Relaxed structures: Fddd BaAu2P4(111) on I-42d CuInSe2(103)

2 cells of BaAu2P4(111) on 2 of CuInSe2(103), with [1-10] along [3-1-1]; the film is strained by +0.7% and −3.2% in the plane and +1.0% along its normal. The learned potential PET-MAD placed the film on the substrate, for up to three pairs of terminations. DFT then relaxed up to 6 Å on each side of the interface, with the rest of the substrate held and the rest of the film rigid, and the same atoms of each slab alone.

The strained slab of Fddd BaAu2P4(111) alone (40 Au, 20 Ba and 80 P atoms), relaxed in r2SCAN+rVV10:
140
Lattice="2.893 10.4423 0 -11.5721 0 0 0 0 40.32" pbc="T T F"
Au -2.417 8.187 7.177
P -7.445 9.466 7.515
P -7.365 3.823 7.95
Ba -0.808 1.445 8.307
Ba 0.659 7.197 8.322
Au -9.146 0.767 8.556
Au -7.864 6.029 8.644
Au -5.373 4.928 8.851
P -7.355 8.202 9.29
P -3.164 8.335 9.333
P -8.188 2.644 9.631
P -0.416 10.416 9.806
P -1.749 5.241 9.87
P -3.666 6.301 9.949
P -5.178 1.112 9.973
P -10.175 3.652 9.954
P -4.547 3.147 10.206
P 2.406 8.992 10.229
P -1.254 8.521 10.433
P -2.386 3.259 10.455
Au -9.833 5.733 10.994
Au -11.367 0.585 11.15
Ba -5.285 9.962 11.469
P 0.531 2.796 11.806
Ba -6.751 4.753 11.905
P 1.807 7.865 12.003
Au -5.538 1.448 12.321
Au -4.109 6.775 12.253
Au -3.34 3.648 12.686
Au -1.97 8.914 12.661
P -9.283 2.515 13.095
P -7.837 7.736 13.095
Ba -2.267 0.513 13.155
Ba -0.821 5.734 13.155
Au -9.109 4.672 13.987
Au -7.663 9.893 13.987
P -6.179 1.952 14.527
P -4.732 7.174 14.527
P -10.024 1.522 14.917
P -8.578 6.743 14.917
P -3.557 4.025 15.017
P -2.11 9.246 15.017
P -5.432 5.192 15.115
P -3.985 10.413 15.115
P -0.412 2.476 15.215
P 1.035 7.697 15.215
P -4.263 2.047 15.605
P -2.816 7.269 15.605
Au 0.11 4.546 16.155
Au 1.556 9.768 16.155
P -1.155 1.485 17.039
Ba -8.184 3.477 16.994
P 0.292 6.706 17.039
Ba -6.737 8.699 16.994
Au -7.126 0.325 17.452
Au -5.679 5.546 17.452
Au -4.915 2.466 17.845
Au -3.468 7.687 17.845
P -10.881 1.313 18.258
Ba -2.419 4.533 18.319
P -9.435 6.534 18.258
Ba -0.972 9.754 18.319
Au 0.865 3.47 19.151
Au 2.311 8.691 19.151
P -7.777 0.751 19.691
P -6.33 5.972 19.691
P -0.05 0.321 20.081
P 1.396 5.542 20.081
P -5.155 2.823 20.181
P -3.708 8.045 20.181
P -7.03 3.99 20.279
P -5.583 9.211 20.279
P -2.01 1.274 20.379
P -0.563 6.495 20.379
P -5.861 0.846 20.769
P -4.415 6.067 20.769
Au -1.488 3.345 21.319
Au -0.042 8.566 21.319
P -2.753 0.283 22.203
Ba -9.782 2.276 22.157
P -1.307 5.505 22.203
Ba -8.335 7.497 22.157
Au -7.278 4.345 22.616
Au -5.831 9.566 22.616
Au -6.513 1.264 23.009
Au -5.066 6.486 23.009
P -0.907 0.111 23.422
P 0.539 5.332 23.422
Ba -4.017 3.331 23.483
Ba -2.571 8.552 23.483
Au -0.733 2.268 24.315
Au 0.713 7.49 24.315
P -7.928 4.77 24.855
P -6.482 9.992 24.855
P -0.202 4.34 25.245
P 1.245 9.561 25.245
P -6.753 1.622 25.345
P -5.307 6.843 25.345
P -8.628 2.789 25.443
P -7.181 8.01 25.443
P -3.608 0.072 25.543
P -2.162 5.293 25.543
P -6.013 4.865 25.933
P -4.566 10.086 25.933
Au -3.087 2.143 26.483
Au -1.64 7.364 26.483
Ba 0.192 1.074 27.321
Ba 1.639 6.295 27.321
P -2.905 4.303 27.367
P -1.458 9.524 27.367
Au -8.879 3.128 27.757
Au -7.432 8.349 27.757
Au -8.167 0.01 28.159
Au -6.721 5.231 28.159
P -1.057 4.215 28.579
P 0.389 9.437 28.579
Ba -5.595 2.026 28.806
Ba -4.148 7.247 28.806
Au -2.365 1.188 29.407
Au -0.919 6.41 29.407
P -9.657 3.523 29.947
P -8.21 8.744 29.947
P -8.558 0.503 30.442
P -1.815 3.237 30.399
P -7.111 5.724 30.442
P -0.369 8.458 30.399
P -10.433 1.62 30.626
P -8.987 6.841 30.626
P -7.67 3.692 30.944
P -6.224 8.913 30.944
P -3.611 4.386 31.006
P -2.164 9.607 31.006
Au -4.416 1.23 31.89
Au -2.97 6.451 31.89
Ba 0.311 5.098 32.101
Ba 1.757 10.319 32.101
P -4.496 3.383 32.65
P -3.049 8.604 32.65
Au -8.161 3.821 33.163
Au -6.715 9.042 33.163
